Relaxed structures: R-3c LaAlO3(0001) on R-3m NaRhO2(0001)

2 cells of LaAlO3(0001) on 6 of NaRhO2(0001), with [2-1-10] along [1-100]; the film is strained by +0.7% and +0.7% in the plane and −0.2% along its normal. The learned potential PET-MAD placed the film on the substrate, for up to three pairs of terminations. DFT then relaxed up to 6 Å on each side of the interface, with the rest of the substrate held and the rest of the film rigid, and the same atoms of each slab alone.

The interface (18 Al, 18 La, 24 Na, 102 O and 24 Rh atoms), relaxed in r2SCAN+rVV10:
186
Lattice="-4.6662 -2.694 0 4.6662 -8.0821 0 0 0 56" pbc="T T F"
Na -0.025 -7.202 7.457
Na -1.58 -4.508 7.457
Na -3.136 -1.814 7.457
O 1.544 -8.089 8.741
O -0.011 -5.395 8.741
O -1.567 -2.701 8.741
O -1.545 -8.077 8.794
O -3.101 -5.383 8.794
O -4.656 -2.689 8.794
Rh -0.007 -8.983 9.815
Rh -1.562 -6.289 9.815
Rh 1.564 -6.28 9.767
Rh -3.118 -3.595 9.815
Rh 0.008 -3.586 9.767
Rh -1.547 -0.892 9.767
O 0.014 -7.175 10.835
O 3.095 -7.192 10.821
O -1.541 -4.481 10.835
O 1.54 -4.498 10.821
O -3.097 -1.787 10.835
O -0.015 -1.804 10.821
Na -1.553 -8.082 12.305
Na 1.558 -8.084 12.311
Na -3.108 -5.388 12.305
Na 0.002 -5.39 12.311
Na -4.664 -2.694 12.305
Na -1.553 -2.696 12.311
O 0 -8.98 13.796
O -1.555 -6.286 13.796
O 1.555 -6.286 13.796
O -3.111 -3.592 13.796
O 0 -3.592 13.796
O -1.555 -0.898 13.796
Rh 0 -7.184 14.824
Rh 3.111 -7.184 14.824
Rh -1.555 -4.49 14.824
Rh 1.555 -4.49 14.824
Rh -3.111 -1.796 14.824
Rh 0 -1.796 14.824
O 1.555 -8.082 15.853
O 0 -5.388 15.853
O 3.111 -5.388 15.853
O -1.555 -2.694 15.853
O 1.555 -2.694 15.853
O 0 0 15.853
Na 0 -8.98 17.35
Na -1.555 -6.286 17.35
Na 1.555 -6.286 17.35
Na -3.111 -3.592 17.35
Na 0 -3.592 17.35
Na -1.555 -0.898 17.35
O 0 -7.184 18.848
O 3.111 -7.184 18.848
O -1.555 -4.49 18.848
O 1.555 -4.49 18.848
O -3.111 -1.796 18.848
O 0 -1.796 18.848
Rh 1.555 -8.082 19.876
Rh 0 -5.388 19.876
Rh 3.111 -5.388 19.876
Rh -1.555 -2.694 19.876
Rh 1.555 -2.694 19.876
Rh 0 0 19.876
O 0 -8.98 20.905
O -1.555 -6.286 20.905
O 1.555 -6.286 20.905
O -3.111 -3.592 20.905
O 0 -3.592 20.905
O -1.555 -0.898 20.905
Na 1.559 -9.862 22.401
Na -0.019 -7.199 22.426
Na 3.088 -7.184 22.415
Na -1.538 -4.493 22.398
Na 1.548 -4.51 22.412
Na 0.021 -1.784 22.385
O 1.524 -8.081 23.949
O 4.64 -8.036 23.885
O -3.075 -5.43 23.87
O -0.01 -5.427 23.94
O -1.503 -2.656 23.853
O 3.078 -5.41 23.983
Rh -3.101 -3.59 24.825
Rh 0.006 -3.576 24.914
Rh -1.537 -0.906 24.931
Rh -0.009 -9.001 24.979
Rh -1.576 -6.283 24.973
Rh 1.536 -6.297 25
O -1.579 -4.435 25.865
O -3.088 -1.873 25.888
O 0.044 -1.778 25.863
O 1.539 -4.509 26.024
O -0.042 -7.194 26.073
O 3.106 -7.169 26.05
Na 1.647 -8.315 27.274
Na -0.188 -5.074 27.444
Na -3.13 -3.764 27.458
La -1.544 -7.962 27.906
O -2.21 -5.666 28.587
O 1.211 -6.475 28.82
O 0.413 -9.116 29
Al 1.401 -7.865 30.001
Al -2.864 -5.268 30.124
O 0.166 -2.272 30.744
La 0.07 -10.484 30.935
O 2.315 -9.22 30.906
O -2.013 -3.953 30.928
O 2.592 -6.682 31.029
La 0.168 -5.247 31.071
O 2.216 -3.959 31.118
O 0.1 -7.62 31.178
Al -1.412 -2.459 31.88
Al -1.472 -7.909 32.081
O -0.474 -3.747 33.069
O -2.968 -2.616 33.09
O -0.74 -1.092 33.092
O -0.53 -9.155 33.17
La 1.714 -7.919 33.161
O -0.874 -6.437 33.206
O 1.647 -5.412 33.163
La -2.999 -5.142 33.197
Al 0.131 -10.567 34.208
Al 0.12 -5.197 34.236
O 1.028 -9.295 35.318
La -1.426 -7.875 35.317
O 3.24 -7.73 35.316
O 0.78 -6.606 35.314
O -1.427 -5.036 35.316
O -3.887 -3.912 35.314
O 1.028 -3.907 35.318
La -1.426 -2.487 35.317
Al 1.684 -7.876 36.404
Al -2.982 -5.182 36.404
La 0.128 -10.566 37.491
O 2.586 -9.15 37.489
O 0.129 -8.022 37.493
O -2.08 -6.456 37.489
O 2.339 -6.456 37.488
La 0.128 -5.178 37.491
O -2.327 -3.762 37.488
O 0.129 -2.634 37.493
Al -1.427 -7.875 38.577
Al -1.427 -2.487 38.577
O -0.776 -9.3 39.662
La 1.685 -7.875 39.665
O -0.528 -6.601 39.666
La -2.981 -5.181 39.665
O 1.684 -5.036 39.664
O -0.776 -3.912 39.662
O -2.982 -2.342 39.664
O -0.528 -1.213 39.666
Al 0.129 -10.57 40.751
Al 0.129 -5.182 40.751
O 0.784 -9.15 41.836
O 3.24 -8.022 41.841
La -1.428 -7.872 41.839
O 1.031 -6.456 41.837
O -1.426 -5.328 41.841
O -3.635 -3.762 41.837
O 0.784 -3.762 41.836
La -1.428 -2.484 41.839
Al 1.686 -7.877 42.934
Al -2.965 -5.166 42.922
La 0.158 -5.221 43.948
O -1.961 -3.922 43.94
La 0.085 -10.519 43.994
O 2.357 -9.288 43.964
O 2.559 -6.568 44.019
O 0.186 -2.269 44.032
O 0.125 -7.746 44.051
O -2.345 -6.602 44.055
Al -1.404 -2.457 45.036
Al -1.437 -7.897 45.242
O -2.979 -2.752 45.961
La -2.986 -5.139 46.111
O -0.487 -3.687 46.145
O -0.527 -9.244 46.198
La 1.679 -7.914 46.209
O -0.799 -6.412 46.222
O -0.875 -1.031 46.204
O 1.652 -5.348 46.298
Al 0.081 -5.139 47.073
Al 0.391 -10.528 47.18
O 1.424 -9.286 48.057
O 0.706 -1.225 48.19
La -1.262 -2.498 48.339
O -0.391 -4.568 48.602

The strained slab of R-3c LaAlO3(0001) alone (18 Al, 18 La and 54 O atoms), relaxed in r2SCAN+rVV10:
90
Lattice="-4.6662 -2.694 0 4.6662 -8.0821 0 0 0 33.6" pbc="T T F"
O -2.38 -5.781 6.782
La -1.577 -7.87 6.975
O 1.079 -6.421 7.196
O 0.395 -9.127 7.32
Al 1.427 -7.896 8.204
Al -2.917 -5.229 8.296
O 0.168 -2.329 9.06
La 0.133 -10.536 9.155
O 2.347 -9.197 9.173
O 2.698 -6.641 9.153
La 0.133 -5.218 9.238
O -2.055 -3.951 9.157
O 2.295 -3.982 9.231
O 0.14 -7.601 9.428
Al -1.413 -2.467 10.134
Al -1.445 -7.907 10.328
O 1.628 -5.412 11.334
O -0.501 -3.757 11.316
O -2.976 -2.618 11.32
O -0.743 -1.102 11.35
O -0.543 -9.161 11.404
La 1.727 -7.923 11.382
O -0.901 -6.445 11.438
La -3.008 -5.148 11.417
Al 0.131 -10.571 12.439
Al 0.113 -5.199 12.449
O 1.033 -9.297 13.542
La -1.421 -7.876 13.541
O 3.245 -7.732 13.54
O 0.785 -6.608 13.539
O -1.421 -5.038 13.54
O -3.881 -3.914 13.539
O 1.033 -3.909 13.542
La -1.421 -2.488 13.541
Al 1.689 -7.878 14.628
Al -2.977 -5.184 14.628
La 0.133 -10.568 15.716
O 2.591 -9.152 15.713
O 0.134 -8.024 15.717
O -2.075 -6.458 15.713
O 2.345 -6.458 15.712
La 0.133 -5.18 15.716
O -2.322 -3.764 15.712
O 0.134 -2.636 15.717
Al -1.422 -7.877 16.802
Al -1.422 -2.489 16.802
O -0.771 -9.302 17.887
La 1.69 -7.876 17.889
O -0.523 -6.603 17.89
La -2.976 -5.182 17.889
O 1.689 -5.038 17.888
O -0.771 -3.914 17.887
O -2.977 -2.344 17.888
O -0.523 -1.215 17.89
Al 0.134 -10.572 18.976
Al 0.134 -5.184 18.976
O 0.789 -9.152 20.06
O 3.245 -8.024 20.065
La -1.423 -7.874 20.063
O 1.036 -6.458 20.061
O -1.421 -5.33 20.065
O -3.63 -3.764 20.061
O 0.789 -3.764 20.06
La -1.423 -2.486 20.063
Al -2.96 -5.168 21.146
Al 1.691 -7.878 21.159
La 0.09 -10.521 22.219
O 2.362 -9.29 22.189
O 2.564 -6.569 22.244
La 0.163 -5.223 22.172
O -1.956 -3.924 22.165
O 0.13 -7.748 22.276
O -2.34 -6.604 22.279
O 0.191 -2.271 22.256
Al -1.399 -2.459 23.261
Al -1.432 -7.898 23.466
O -2.974 -2.754 24.185
La -2.981 -5.14 24.335
O -0.522 -9.246 24.422
La 1.684 -7.916 24.433
O -0.794 -6.414 24.446
O -0.482 -3.689 24.37
O -0.87 -1.033 24.428
O 1.657 -5.349 24.523
Al 0.086 -5.141 25.297
Al 0.396 -10.53 25.405
O 1.429 -9.288 26.281
O -3.955 -3.921 26.414
La -1.257 -2.499 26.563
O -0.386 -4.569 26.826
